Relaxed structures: Pnma Cr3C2(001) on Imma SiB3(100)

5 cells of Cr3C2(001) on 1 of SiB3(100), with [1-10] along [001]; the film is strained by +2.4% and +0.2% in the plane and −0.9% along its normal. The learned potential PET-MAD placed the film on the substrate, for up to three pairs of terminations. DFT then relaxed up to 6 Å on each side of the interface, with the rest of the substrate held and the rest of the film rigid, and the same atoms of each slab alone.

The interface (144 B, 40 C, 60 Cr and 48 Si atoms), relaxed in r2SCAN+rVV10:
292
Lattice="6.1996 0 0 0 12.5422 0 0 0 50.4" pbc="T T F"
Si 0.878 3.12 7.579
Si 5.349 9.391 7.565
B 5.392 0.054 8.048
B 5.416 6.2 8.045
B 0.786 12.472 8.049
B 0.81 6.325 8.053
B 0.09 1.461 8.437
B 0.117 4.791 8.448
B 6.113 7.732 8.438
B 6.087 11.064 8.446
B 1.468 0.83 9.343
B 4.787 1.018 9.322
Si 3.071 1.993 9.345
B 4.809 5.244 9.324
B 4.734 7.1 9.341
B 1.415 7.292 9.325
Si 3.13 8.266 9.34
B 1.392 11.515 9.326
B 4.713 11.708 9.349
Si 3.091 4.279 9.368
B 1.488 5.439 9.355
Si 3.109 10.549 9.367
B 0.035 1.424 10.272
B 0.052 4.848 10.279
B 6.164 7.695 10.272
B 6.149 11.119 10.277
B 5.236 0.046 10.787
B 5.247 6.225 10.786
B 0.963 6.318 10.789
B 0.952 12.495 10.786
Si 0.398 3.131 11.321
Si 5.808 9.403 11.321
Si 2.701 3.131 11.615
Si 3.504 9.402 11.614
B 4.063 0.028 12.05
B 4.067 6.243 12.048
B 2.132 12.514 12.049
B 2.137 6.299 12.05
B 3.08 1.409 12.595
B 3.081 4.861 12.594
B 3.12 7.68 12.595
B 3.12 11.132 12.594
B 1.681 0.869 13.511
B 4.488 0.934 13.511
Si 6.184 1.94 13.511
Si 6.184 4.332 13.511
B 4.488 5.337 13.511
B 1.681 5.402 13.511
B 4.519 7.14 13.511
B 1.712 7.205 13.511
Si 0.016 8.211 13.511
Si 0.016 10.603 13.511
B 1.712 11.608 13.511
B 4.519 11.673 13.511
B 3.084 1.414 14.437
B 3.084 4.857 14.437
B 3.116 7.685 14.437
B 3.116 11.128 14.437
B 4.062 0.02 14.974
B 2.137 6.291 14.974
B 4.062 6.251 14.974
B 2.137 12.522 14.974
Si 2.706 3.136 15.447
Si 3.494 9.407 15.447
Si 0.394 3.136 15.751
Si 5.806 9.407 15.751
B 5.237 0.02 16.224
B 0.963 6.291 16.224
B 5.237 6.251 16.224
B 0.963 12.522 16.224
B 0.016 1.414 16.761
B 0.016 4.857 16.761
B 6.184 7.685 16.761
B 6.184 11.128 16.761
B 1.419 0.869 17.687
B 4.812 0.934 17.687
Si 3.116 1.94 17.687
Si 3.116 4.332 17.687
B 4.812 5.337 17.687
B 1.419 5.402 17.687
B 4.781 7.14 17.687
B 1.388 7.205 17.687
Si 3.084 8.211 17.687
Si 3.084 10.603 17.687
B 1.388 11.608 17.687
B 4.781 11.673 17.687
B 0.016 1.414 18.613
B 0.016 4.857 18.613
B 6.184 7.685 18.613
B 6.184 11.128 18.613
B 5.237 0.02 19.15
B 0.963 6.291 19.15
B 5.237 6.251 19.15
B 0.963 12.522 19.15
Si 0.394 3.136 19.623
Si 5.806 9.407 19.623
Si 2.706 3.136 19.927
Si 3.494 9.407 19.927
B 4.062 0.02 20.4
B 2.137 6.291 20.4
B 4.062 6.251 20.4
B 2.137 12.522 20.4
B 3.084 1.414 20.937
B 3.084 4.857 20.937
B 3.116 7.685 20.937
B 3.116 11.128 20.937
B 1.681 0.869 21.863
B 4.488 0.934 21.863
Si 6.184 1.94 21.863
Si 6.184 4.332 21.863
B 4.488 5.337 21.863
B 1.681 5.402 21.863
B 4.519 7.14 21.863
B 1.712 7.205 21.863
Si 0.016 8.211 21.863
Si 0.016 10.603 21.863
B 1.712 11.608 21.863
B 4.519 11.673 21.863
B 3.084 1.414 22.79
B 3.084 4.857 22.79
B 3.116 7.685 22.79
B 3.116 11.128 22.79
B 4.062 0.02 23.326
B 2.137 6.291 23.326
B 4.062 6.251 23.326
B 2.137 12.522 23.326
Si 2.706 3.136 23.799
Si 3.494 9.407 23.799
Si 0.394 3.136 24.104
Si 5.806 9.407 24.104
B 5.237 0.02 24.577
B 0.963 6.291 24.577
B 5.237 6.251 24.577
B 0.963 12.522 24.577
B 0.016 1.414 25.113
B 0.016 4.857 25.113
B 6.184 7.685 25.113
B 6.184 11.128 25.113
B 1.419 0.869 26.04
B 4.812 0.934 26.04
Si 3.116 1.94 26.04
Si 3.116 4.332 26.04
B 4.812 5.337 26.04
B 1.419 5.402 26.04
B 4.781 7.14 26.04
B 1.388 7.205 26.04
Si 3.084 8.211 26.04
Si 3.084 10.603 26.04
B 1.388 11.608 26.04
B 4.781 11.673 26.04
B 0.024 4.834 26.926
B 0.006 1.427 26.972
B 6.177 7.699 26.977
B 6.183 11.12 26.988
B 0.954 0.002 27.546
B 5.234 0.025 27.499
B 5.246 6.231 27.474
B 0.935 6.28 27.481
Si 0.336 3.147 27.95
Si 5.843 9.407 28.047
Si 2.655 3.056 28.275
Si 3.504 9.402 28.305
B 2.105 6.235 28.707
B 4.045 6.183 28.679
B 4.099 0.024 28.778
B 2.106 0.02 28.882
B 3.042 4.791 29.185
B 3.09 7.614 29.22
B 3.122 11.146 29.325
B 3.153 1.424 29.406
Si 6.17 4.16 30.128
B 4.496 5.231 30.11
B 1.614 5.299 30.128
B 4.541 7.042 30.099
B 4.659 0.87 30.221
B 1.654 7.092 30.188
B 4.617 11.637 30.179
B 1.718 11.624 30.361
B 1.755 0.913 30.47
Si 6.196 8.117 30.487
Si 0.031 10.495 30.451
Si 0.035 1.926 30.9
B 3.033 4.746 30.987
B 3.126 7.571 30.995
B 3.204 11.094 31.104
B 3.325 1.375 31.213
B 3.991 6.151 31.454
B 2.168 6.164 31.604
B 4.213 12.464 31.65
B 2.338 12.469 31.834
Si 3.383 9.3 31.914
Si 3.726 3.193 32.132
Cr 5.586 9.067 32.73
Cr 4.766 1.393 33.232
Cr 5.799 3.95 33.231
Cr 2.103 4.533 33.208
Cr 3.542 6.928 33.223
Cr 0.948 1.712 33.254
Cr 5.974 11.883 33.292
Cr 0.956 6.599 33.436
Cr 3.564 11.392 33.41
C 1.786 12.427 33.373
C 2.635 2.595 33.697
C 4.006 5.047 33.696
C 5.348 7.497 33.75
Cr 2.193 9.098 33.839
C 0.418 10.072 33.84
C 5.793 2.538 34.626
C 0.771 5.042 34.645
C 4.58 0.011 34.696
C 2.134 7.457 34.748
Cr 2.763 0.937 34.882
Cr 3.981 3.417 34.888
Cr 5.234 5.928 34.928
C 3.416 10.104 34.851
Cr 1.605 11.132 34.932
Cr 0.276 8.447 35.041
Cr 1.414 3.203 35.243
Cr 0.205 0.711 35.297
Cr 2.673 5.639 35.291
Cr 5.248 10.681 35.321
Cr 4.011 8.227 35.354
C 3.546 2.125 36.438
C 4.774 4.609 36.474
C 6.022 7.126 36.536
C 1.048 9.675 36.549
C 2.316 12.205 36.475
Cr 4.328 0.184 36.72
Cr 5.567 2.668 36.694
Cr 0.602 5.159 36.715
Cr 1.856 7.669 36.751
Cr 3.05 10.225 36.79
Cr 1.846 1.447 37.237
Cr 3.08 3.907 37.239
Cr 4.313 6.41 37.249
Cr 5.556 8.958 37.28
Cr 0.601 11.471 37.251
C 6.013 0.891 37.514
C 1.054 3.38 37.502
C 2.3 5.875 37.507
C 3.546 8.394 37.499
C 4.786 10.924 37.514
Cr 3.929 1.935 38.672
Cr 5.169 4.444 38.672
Cr 0.209 6.952 38.672
Cr 1.449 9.46 38.672
Cr 2.689 11.969 38.672
Cr 0.262 2.221 39.037
Cr 1.502 4.729 39.037
Cr 2.742 7.238 39.037
Cr 3.982 9.746 39.037
Cr 5.221 12.255 39.037
C 2.091 1.292 39.27
C 3.331 3.8 39.27
C 4.571 6.308 39.27
C 5.811 8.817 39.27
C 0.852 11.325 39.27
C 5.342 1.218 40.376
C 0.382 3.726 40.376
C 1.622 6.235 40.376
C 2.862 8.743 40.376
C 4.102 11.252 40.376
Cr 0.956 0.295 40.63
Cr 2.196 2.803 40.63
Cr 3.436 5.312 40.63
Cr 4.676 7.82 40.63
Cr 5.916 10.329 40.63
Cr 3.459 0.599 40.79
Cr 4.699 3.107 40.79
Cr 5.939 5.615 40.79
Cr 0.979 8.124 40.79
Cr 2.219 10.632 40.79
C 1.262 1.707 42.215
C 2.502 4.216 42.215
C 3.742 6.724 42.215
C 4.982 9.232 42.215
C 0.022 11.741 42.215
Cr 5.489 1.146 42.362
Cr 0.529 3.655 42.362
Cr 1.769 6.163 42.362
Cr 3.009 8.671 42.362
Cr 4.249 11.18 42.362
Cr 3.131 2.325 42.701
Cr 4.371 4.834 42.701
Cr 5.611 7.342 42.701
Cr 0.651 9.851 42.701
Cr 1.891 12.359 42.701
C 3.737 0.457 42.88
C 4.977 2.965 42.88
C 0.017 5.474 42.88
C 1.257 7.982 42.88
C 2.497 10.491 42.88

The strained slab of Pnma Cr3C2(001) alone (40 C and 60 Cr atoms), relaxed in r2SCAN+rVV10:
100
Lattice="6.1996 0 0 0 12.5422 0 0 0 23.04" pbc="T T F"
Cr 0.984 1.853 6.729
Cr 2.224 4.362 6.729
Cr 3.464 6.87 6.729
Cr 4.704 9.378 6.729
Cr 5.943 11.887 6.729
Cr 4.692 1.542 6.902
Cr 5.932 4.05 6.902
Cr 0.972 6.559 6.902
Cr 2.212 9.067 6.902
Cr 3.452 11.575 6.902
C 2.805 2.506 7.119
C 4.045 5.014 7.119
C 5.285 7.523 7.119
C 0.325 10.031 7.119
C 1.566 12.54 7.119
C 4.587 0.029 8.137
C 5.827 2.537 8.137
C 0.867 5.046 8.137
C 2.107 7.554 8.137
C 3.347 10.063 8.137
Cr 2.799 0.941 8.373
Cr 4.039 3.449 8.373
Cr 5.279 5.958 8.373
Cr 0.319 8.466 8.373
Cr 1.559 10.975 8.373
Cr 0.243 0.663 8.72
Cr 1.483 3.172 8.72
Cr 2.723 5.68 8.72
Cr 3.962 8.189 8.72
Cr 5.202 10.697 8.72
C 3.561 2.121 9.917
C 4.801 4.629 9.917
C 6.041 7.138 9.917
C 1.081 9.646 9.917
C 2.321 12.154 9.917
Cr 4.343 0.154 10.181
Cr 5.583 2.662 10.181
Cr 0.624 5.17 10.181
Cr 1.863 7.679 10.181
Cr 3.103 10.187 10.181
Cr 1.858 1.412 10.685
Cr 3.098 3.921 10.685
Cr 4.338 6.429 10.685
Cr 5.578 8.938 10.685
Cr 0.618 11.446 10.685
C 6.048 0.861 10.939
C 1.088 3.37 10.939
C 2.328 5.878 10.939
C 3.568 8.387 10.939
C 4.808 10.895 10.939
Cr 3.943 1.927 12.105
Cr 5.183 4.436 12.105
Cr 0.223 6.944 12.105
Cr 1.463 9.452 12.105
Cr 2.703 11.961 12.105
Cr 0.276 2.213 12.47
Cr 1.516 4.721 12.47
Cr 2.756 7.23 12.47
Cr 3.996 9.738 12.47
Cr 5.235 12.247 12.47
C 2.106 1.283 12.703
C 3.345 3.792 12.703
C 4.585 6.3 12.703
C 5.825 8.809 12.703
C 0.866 11.317 12.703
C 5.356 1.21 13.809
C 0.396 3.718 13.809
C 1.636 6.227 13.809
C 2.876 8.735 13.809
C 4.116 11.243 13.809
Cr 0.97 0.287 14.063
Cr 2.21 2.795 14.063
Cr 3.45 5.304 14.063
Cr 4.69 7.812 14.063
Cr 5.93 10.32 14.063
Cr 3.473 0.59 14.223
Cr 4.713 3.099 14.223
Cr 5.953 5.607 14.223
Cr 0.993 8.116 14.223
Cr 2.233 10.624 14.223
C 1.276 1.699 15.648
C 2.516 4.207 15.648
C 3.756 6.716 15.648
C 4.996 9.224 15.648
C 0.036 11.733 15.648
Cr 5.503 1.138 15.796
Cr 0.543 3.646 15.796
Cr 1.783 6.155 15.796
Cr 3.023 8.663 15.796
Cr 4.263 11.172 15.796
Cr 3.145 2.317 16.134
Cr 4.385 4.826 16.134
Cr 5.625 7.334 16.134
Cr 0.665 9.842 16.134
Cr 1.905 12.351 16.134
C 3.751 0.449 16.313
C 4.991 2.957 16.313
C 0.031 5.466 16.313
C 1.271 7.974 16.313
C 2.511 10.482 16.313

The interface (144 B, 40 C, 60 Cr and 48 Si atoms), relaxed in r2SCAN+rVV10:
292
Lattice="6.1996 0 0 0 12.5422 0 0 0 50.4" pbc="T T F"
Si 3.209 9.412 7.312
Si 5.437 9.404 7.848
B 0.766 0.062 8.227
B 0.764 6.2 8.226
B 5.363 0.109 8.281
B 5.361 6.152 8.281
B 6.125 7.674 8.596
B 6.126 11.131 8.598
B 0.007 1.439 8.744
B 0.007 4.824 8.742
Si 3.087 8.169 9.335
Si 3.088 10.624 9.372
B 1.453 0.928 9.537
B 1.454 5.333 9.537
B 1.397 7.182 9.497
B 1.399 11.622 9.499
B 4.759 1.021 9.591
Si 3.089 2.025 9.57
Si 3.087 4.229 9.574
B 4.755 5.235 9.59
B 4.716 7.076 9.564
B 4.718 11.726 9.564
B 6.17 7.659 10.434
B 6.172 11.147 10.438
B 0.025 1.46 10.511
B 0.023 4.801 10.508
B 5.245 0.045 11.013
B 5.244 6.218 11.011
B 0.966 6.275 10.984
B 0.968 12.529 10.986
Si 5.812 9.402 11.459
Si 0.419 3.131 11.556
Si 3.485 9.407 11.717
Si 2.733 3.134 11.831
B 2.141 6.293 12.247
B 2.143 12.517 12.247
B 4.063 0.021 12.258
B 4.062 6.246 12.257
B 3.083 1.411 12.806
B 3.082 4.859 12.807
B 3.12 7.692 12.778
B 3.121 11.119 12.783
B 1.681 0.869 13.71
B 4.488 0.934 13.71
Si 6.184 1.94 13.71
Si 6.184 4.332 13.71
B 4.488 5.337 13.71
B 1.681 5.402 13.71
B 4.519 7.14 13.71
B 1.712 7.205 13.71
Si 0.016 8.211 13.71
Si 0.016 10.603 13.71
B 1.712 11.608 13.71
B 4.519 11.673 13.71
B 3.084 1.414 14.637
B 3.084 4.857 14.637
B 3.116 7.685 14.637
B 3.116 11.128 14.637
B 4.062 0.02 15.173
B 2.137 6.291 15.173
B 4.062 6.251 15.173
B 2.137 12.522 15.173
Si 2.706 3.136 15.646
Si 3.494 9.407 15.646
Si 0.394 3.136 15.951
Si 5.806 9.407 15.951
B 5.237 0.02 16.424
B 0.963 6.291 16.424
B 5.237 6.251 16.424
B 0.963 12.522 16.424
B 0.016 1.414 16.96
B 0.016 4.857 16.96
B 6.184 7.685 16.96
B 6.184 11.128 16.96
B 1.419 0.869 17.887
B 4.812 0.934 17.887
Si 3.116 1.94 17.887
Si 3.116 4.332 17.887
B 4.812 5.337 17.887
B 1.419 5.402 17.887
B 4.781 7.14 17.887
B 1.388 7.205 17.887
Si 3.084 8.211 17.887
Si 3.084 10.603 17.887
B 1.388 11.608 17.887
B 4.781 11.673 17.887
B 0.016 1.414 18.813
B 0.016 4.857 18.813
B 6.184 7.685 18.813
B 6.184 11.128 18.813
B 5.237 0.02 19.349
B 0.963 6.291 19.349
B 5.237 6.251 19.349
B 0.963 12.522 19.349
Si 0.394 3.136 19.822
Si 5.806 9.407 19.822
Si 2.706 3.136 20.127
Si 3.494 9.407 20.127
B 4.062 0.02 20.6
B 2.137 6.291 20.6
B 4.062 6.251 20.6
B 2.137 12.522 20.6
B 3.084 1.414 21.137
B 3.084 4.857 21.137
B 3.116 7.685 21.137
B 3.116 11.128 21.137
B 1.681 0.869 22.063
B 4.488 0.934 22.063
Si 6.184 1.94 22.063
Si 6.184 4.332 22.063
B 4.488 5.337 22.063
B 1.681 5.402 22.063
B 4.519 7.14 22.063
B 1.712 7.205 22.063
Si 0.016 8.211 22.063
Si 0.016 10.603 22.063
B 1.712 11.608 22.063
B 4.519 11.673 22.063
B 3.084 1.414 22.989
B 3.084 4.857 22.989
B 3.116 7.685 22.989
B 3.116 11.128 22.989
B 4.062 0.02 23.526
B 2.137 6.291 23.526
B 4.062 6.251 23.526
B 2.137 12.522 23.526
Si 2.706 3.136 23.999
Si 3.494 9.407 23.999
Si 0.394 3.136 24.303
Si 5.806 9.407 24.303
B 5.237 0.02 24.776
B 0.963 6.291 24.776
B 5.237 6.251 24.776
B 0.963 12.522 24.776
B 0.016 1.414 25.313
B 0.016 4.857 25.313
B 6.184 7.685 25.313
B 6.184 11.128 25.313
B 1.419 0.869 26.239
B 4.812 0.934 26.239
Si 3.116 1.94 26.239
Si 3.116 4.332 26.239
B 4.812 5.337 26.239
B 1.419 5.402 26.239
B 4.781 7.14 26.239
B 1.388 7.205 26.239
Si 3.084 8.211 26.239
Si 3.084 10.603 26.239
B 1.388 11.608 26.239
B 4.781 11.673 26.239
B 6.178 7.711 27.147
B 0.016 1.391 27.165
B 0.018 4.878 27.157
B 6.189 11.099 27.165
B 0.968 6.324 27.689
B 5.244 6.286 27.71
B 0.971 12.485 27.698
B 5.24 12.513 27.734
Si 0.394 3.145 28.121
Si 5.861 9.399 28.21
Si 2.717 3.151 28.462
Si 3.545 9.456 28.526
B 2.156 6.389 28.933
B 4.071 6.346 28.981
B 2.129 12.45 28.963
B 4.069 12.469 29.042
B 3.075 1.367 29.429
B 3.078 4.925 29.461
B 3.134 7.775 29.532
B 3.08 11.087 29.646
Si 6.114 1.909 30.184
Si 6.164 4.462 30.196
B 1.618 0.884 30.307
B 1.643 5.504 30.345
B 4.44 0.907 30.441
B 4.467 5.415 30.402
B 1.676 7.319 30.359
B 4.536 7.224 30.52
Si 0.002 8.369 30.477
B 1.62 11.645 30.457
B 4.447 11.668 30.676
Si 6.171 10.679 30.946
B 3.012 1.507 31.173
B 3.028 4.91 31.275
B 3.074 7.797 31.408
B 2.953 11.17 31.559
B 2.13 6.357 31.726
B 1.97 0.189 31.846
B 3.928 6.289 31.896
B 3.835 0.171 32.036
Si 2.654 3.117 32.149
Si 0.189 3.197 32.068
Cr 0.906 9.624 33.067
Cr 3.503 9.431 33.438
Cr 3.783 4.809 33.543
Cr 2.407 7.226 33.487
Cr 0.082 12.309 33.489
C 4.301 0.299 33.631
Cr 4.98 2.194 33.642
Cr 1.25 1.921 33.734
Cr 5.004 6.971 33.693
Cr 2.512 11.863 33.658
Cr 0.077 4.473 33.906
C 3.125 2.868 33.965
C 0.635 7.93 33.964
C 5.687 10.47 33.961
C 1.989 5.424 34.122
C 3.842 7.985 34.89
C 2.638 10.419 34.935
C 1.407 0.369 34.982
C 5.067 5.5 35.013
C 0.132 2.903 35.059
Cr 4.423 11.38 35.125
Cr 3.205 1.27 35.162
Cr 0.685 6.379 35.23
Cr 5.622 8.913 35.162
Cr 1.936 3.843 35.255
Cr 1.966 8.637 35.529
Cr 0.804 11.069 35.513
Cr 5.75 1.007 35.604
Cr 4.484 3.56 35.605
Cr 3.274 6.108 35.586
C 3.705 0.008 36.679
C 4.882 10.05 36.702
C 2.442 2.503 36.762
C 1.168 5.027 36.805
C 6.128 7.563 36.752
Cr 1.662 0.543 37.002
Cr 0.41 3.05 37.035
Cr 5.364 5.583 37.027
Cr 4.091 8.099 36.97
Cr 2.9 10.583 36.985
Cr 4.129 1.793 37.511
Cr 2.886 4.319 37.524
Cr 1.638 6.851 37.51
Cr 0.391 9.35 37.494
Cr 5.369 11.82 37.503
C 6.152 1.247 37.778
C 4.892 3.762 37.771
C 3.66 6.3 37.771
C 2.415 8.8 37.758
C 1.192 11.293 37.762
Cr 2.032 2.322 38.932
Cr 0.792 4.831 38.932
Cr 5.752 7.339 38.932
Cr 4.512 9.848 38.932
Cr 3.272 12.356 38.932
Cr 0.74 0.1 39.298
Cr 5.699 2.608 39.298
Cr 4.459 5.116 39.298
Cr 3.219 7.625 39.298
Cr 1.98 10.133 39.298
C 3.87 1.679 39.531
C 2.63 4.187 39.531
C 1.39 6.695 39.531
C 0.15 9.204 39.531
C 5.11 11.712 39.531
C 0.619 1.605 40.637
C 5.579 4.113 40.637
C 4.339 6.622 40.637
C 3.099 9.13 40.637
C 1.859 11.639 40.637
Cr 5.005 0.682 40.891
Cr 3.765 3.19 40.891
Cr 2.525 5.699 40.891
Cr 1.285 8.207 40.891
Cr 0.045 10.716 40.891
Cr 2.502 0.986 41.051
Cr 1.262 3.494 41.051
Cr 0.022 6.003 41.051
Cr 4.982 8.511 41.051
Cr 3.742 11.019 41.051
C 4.699 2.094 42.475
C 3.459 4.603 42.475
C 2.219 7.111 42.475
C 0.979 9.62 42.475
C 5.939 12.128 42.475
Cr 0.472 1.533 42.623
Cr 5.432 4.042 42.623
Cr 4.192 6.55 42.623
Cr 2.952 9.059 42.623
Cr 1.712 11.567 42.623
Cr 4.07 0.204 42.962
Cr 2.83 2.712 42.962
Cr 1.59 5.221 42.962
Cr 0.35 7.729 42.962
Cr 5.31 10.238 42.962
C 2.224 0.844 43.141
C 0.984 3.352 43.141
C 5.944 5.861 43.141
C 4.704 8.369 43.141
C 3.464 10.878 43.141

The interface (144 B, 40 C, 60 Cr and 48 Si atoms), relaxed in r2SCAN+rVV10:
292
Lattice="6.1996 0 0 0 12.5422 0 0 0 50.4" pbc="T T F"
Si 0.878 3.12 7.545
Si 5.349 9.391 7.531
B 5.392 0.054 8.014
B 5.416 6.2 8.011
B 0.81 6.325 8.02
B 0.786 12.472 8.015
B 0.09 1.461 8.403
B 0.117 4.791 8.414
B 6.113 7.732 8.404
B 6.087 11.064 8.412
B 1.468 0.83 9.309
B 4.787 1.018 9.288
Si 3.071 1.993 9.312
Si 3.091 4.279 9.335
B 4.809 5.244 9.291
B 1.488 5.439 9.321
B 4.734 7.1 9.307
B 1.415 7.292 9.291
Si 3.13 8.266 9.306
Si 3.109 10.549 9.333
B 1.392 11.515 9.292
B 4.713 11.708 9.315
B 0.035 1.424 10.238
B 0.052 4.848 10.246
B 6.164 7.695 10.238
B 6.149 11.119 10.244
B 5.236 0.046 10.753
B 5.247 6.225 10.752
B 0.963 6.318 10.755
B 0.952 12.495 10.753
Si 0.398 3.131 11.287
Si 5.808 9.403 11.287
Si 2.701 3.131 11.582
Si 3.504 9.402 11.58
B 4.063 0.028 12.016
B 4.067 6.243 12.015
B 2.137 6.299 12.017
B 2.132 12.514 12.015
B 3.08 1.409 12.561
B 3.081 4.861 12.56
B 3.12 7.68 12.561
B 3.12 11.132 12.56
B 1.681 0.869 13.477
B 4.488 0.934 13.477
Si 6.184 1.94 13.477
Si 6.184 4.332 13.477
B 4.488 5.337 13.477
B 1.681 5.402 13.477
B 4.519 7.14 13.477
B 1.712 7.205 13.477
Si 0.016 8.211 13.477
Si 0.016 10.603 13.477
B 1.712 11.608 13.477
B 4.519 11.673 13.477
B 3.084 1.414 14.403
B 3.084 4.857 14.403
B 3.116 7.685 14.403
B 3.116 11.128 14.403
B 4.062 0.02 14.94
B 2.137 6.291 14.94
B 4.062 6.251 14.94
B 2.137 12.522 14.94
Si 2.706 3.136 15.413
Si 3.494 9.407 15.413
Si 0.394 3.136 15.718
Si 5.806 9.407 15.718
B 5.237 0.02 16.191
B 0.963 6.291 16.191
B 5.237 6.251 16.191
B 0.963 12.522 16.191
B 0.016 1.414 16.727
B 0.016 4.857 16.727
B 6.184 7.685 16.727
B 6.184 11.128 16.727
B 1.419 0.869 17.653
B 4.812 0.934 17.653
Si 3.116 1.94 17.653
Si 3.116 4.332 17.653
B 4.812 5.337 17.653
B 1.419 5.402 17.653
B 4.781 7.14 17.653
B 1.388 7.205 17.653
Si 3.084 8.211 17.653
Si 3.084 10.603 17.653
B 1.388 11.608 17.653
B 4.781 11.673 17.653
B 0.016 1.414 18.58
B 0.016 4.857 18.58
B 6.184 7.685 18.58
B 6.184 11.128 18.58
B 5.237 0.02 19.116
B 0.963 6.291 19.116
B 5.237 6.251 19.116
B 0.963 12.522 19.116
Si 0.394 3.136 19.589
Si 5.806 9.407 19.589
Si 2.706 3.136 19.894
Si 3.494 9.407 19.894
B 4.062 0.02 20.367
B 2.137 6.291 20.367
B 4.062 6.251 20.367
B 2.137 12.522 20.367
B 3.084 1.414 20.903
B 3.084 4.857 20.903
B 3.116 7.685 20.903
B 3.116 11.128 20.903
B 1.681 0.869 21.83
B 4.488 0.934 21.83
Si 6.184 1.94 21.83
Si 6.184 4.332 21.83
B 4.488 5.337 21.83
B 1.681 5.402 21.83
B 4.519 7.14 21.83
B 1.712 7.205 21.83
Si 0.016 8.211 21.83
Si 0.016 10.603 21.83
B 1.712 11.608 21.83
B 4.519 11.673 21.83
B 3.084 1.414 22.756
B 3.084 4.857 22.756
B 3.116 7.685 22.756
B 3.116 11.128 22.756
B 4.062 0.02 23.293
B 2.137 6.291 23.293
B 4.062 6.251 23.293
B 2.137 12.522 23.293
Si 2.706 3.136 23.766
Si 3.494 9.407 23.766
Si 0.394 3.136 24.07
Si 5.806 9.407 24.07
B 5.237 0.02 24.543
B 0.963 6.291 24.543
B 5.237 6.251 24.543
B 0.963 12.522 24.543
B 0.016 1.414 25.08
B 0.016 4.857 25.08
B 6.184 7.685 25.08
B 6.184 11.128 25.08
B 1.419 0.869 26.006
B 4.812 0.934 26.006
Si 3.116 1.94 26.006
Si 3.116 4.332 26.006
B 4.812 5.337 26.006
B 1.419 5.402 26.006
B 4.781 7.14 26.006
B 1.388 7.205 26.006
Si 3.084 8.211 26.006
Si 3.084 10.603 26.006
B 1.388 11.608 26.006
B 4.781 11.673 26.006
B 0.018 1.414 26.921
B 0.015 4.863 26.932
B 6.175 7.7 26.916
B 6.185 11.113 26.921
B 5.256 0 27.45
B 0.948 6.314 27.468
B 5.226 6.262 27.485
B 0.967 12.515 27.477
Si 0.362 3.136 27.922
Si 5.846 9.397 27.954
Si 2.68 3.151 28.217
Si 3.528 9.402 28.298
B 2.086 6.341 28.743
B 4.115 12.539 28.702
B 4.04 6.266 28.771
B 2.151 12.512 28.754
B 3.15 1.413 29.182
B 3.004 4.891 29.232
B 3.094 7.697 29.334
B 3.158 11.131 29.311
B 4.628 0.964 30.056
B 1.741 0.905 30.209
Si 0.076 2.041 30.168
Si 6.103 4.304 30.24
B 4.4 5.313 30.226
B 1.547 5.442 30.16
B 1.635 7.233 30.227
Si 6.164 8.279 30.244
B 4.644 11.697 30.184
B 4.495 7.114 30.277
Si 0.073 10.542 30.276
B 1.745 11.643 30.252
B 3.245 1.472 30.95
B 2.904 4.83 31.028
B 3.218 11.195 31.125
B 3.073 7.67 31.195
B 4.182 0.124 31.527
B 2.388 0.116 31.668
B 3.875 6.141 31.728
B 2.007 6.243 31.676
Si 2.649 3.09 31.874
Si 3.62 9.423 32.106
C 4.626 5.679 33.125
C 1.97 0.595 33.199
Cr 3.952 1.129 33.327
Cr 5.266 3.777 33.429
Cr 0.391 6.279 33.359
C 5.888 8.105 33.404
Cr 1.492 8.761 33.433
C 0.813 10.627 33.372
Cr 2.674 11.226 33.413
C 3.419 3.079 33.562
Cr 2.812 5.014 33.789
Cr 5.288 9.92 33.828
Cr 1.532 2.411 33.856
Cr 4.096 7.447 33.856
Cr 0.273 12.449 33.855
C 5.769 1.852 34.075
C 0.844 4.389 34.082
C 3.326 9.397 34.109
C 2.093 6.906 34.172
C 4.482 11.956 34.162
Cr 2.381 0.447 35.337
Cr 4.843 5.478 35.349
Cr 3.592 3.004 35.436
Cr 6.098 7.998 35.415
Cr 1.129 10.496 35.415
Cr 4.876 0.775 35.615
Cr 6.122 3.281 35.585
Cr 1.176 5.783 35.597
Cr 2.421 8.291 35.609
Cr 3.652 10.79 35.602
C 0.514 12.379 35.844
C 1.771 2.332 35.893
C 3.004 4.868 35.872
C 4.257 7.357 35.881
C 5.479 9.861 35.871
C 0.022 4.794 36.938
C 4.981 2.29 36.955
C 1.264 7.299 36.955
C 2.503 9.813 36.955
C 3.739 12.32 36.958
Cr 0.613 1.345 37.189
Cr 1.849 3.869 37.199
Cr 3.099 6.377 37.192
Cr 4.336 8.886 37.2
Cr 5.571 11.39 37.189
Cr 3.123 1.645 37.506
Cr 4.38 4.161 37.509
Cr 5.607 6.654 37.499
Cr 0.655 9.171 37.523
Cr 1.892 11.685 37.507
C 5.995 0.201 38.717
C 1.036 2.709 38.717
C 2.276 5.218 38.717
C 3.515 7.726 38.717
C 4.755 10.235 38.717
Cr 5.203 2.174 38.964
Cr 0.243 4.682 38.964
Cr 1.483 7.191 38.964
Cr 2.723 9.699 38.964
Cr 3.963 12.207 38.964
Cr 1.517 0.899 39.468
Cr 2.757 3.407 39.468
Cr 3.997 5.915 39.468
Cr 5.237 8.424 39.468
Cr 0.277 10.932 39.468
C 3.521 1.451 39.73
C 4.761 3.959 39.73
C 6.001 6.468 39.73
C 1.041 8.976 39.73
C 2.281 11.485 39.73
Cr 5.581 0.413 40.911
Cr 0.622 2.921 40.911
Cr 1.861 5.43 40.911
Cr 3.101 7.938 40.911
Cr 4.341 10.447 40.911
Cr 3.045 0.123 41.322
Cr 4.285 2.632 41.322
Cr 5.525 5.14 41.322
Cr 0.565 7.649 41.322
Cr 1.805 10.157 41.322
C 1.255 1.036 41.497
C 2.495 3.544 41.497
C 3.735 6.053 41.497
C 4.975 8.561 41.497
C 0.015 11.07 41.497
C 4.277 1.067 42.526
C 5.517 3.576 42.526
C 0.558 6.084 42.526
C 1.797 8.592 42.526
C 3.037 11.101 42.526
Cr 2.363 2.043 42.765
Cr 3.603 4.552 42.765
Cr 4.843 7.06 42.765
Cr 6.083 9.568 42.765
Cr 1.123 12.077 42.765
Cr 6.098 1.717 42.92
Cr 1.138 4.226 42.92
Cr 2.378 6.734 42.92
Cr 3.618 9.242 42.92
Cr 4.858 11.751 42.92
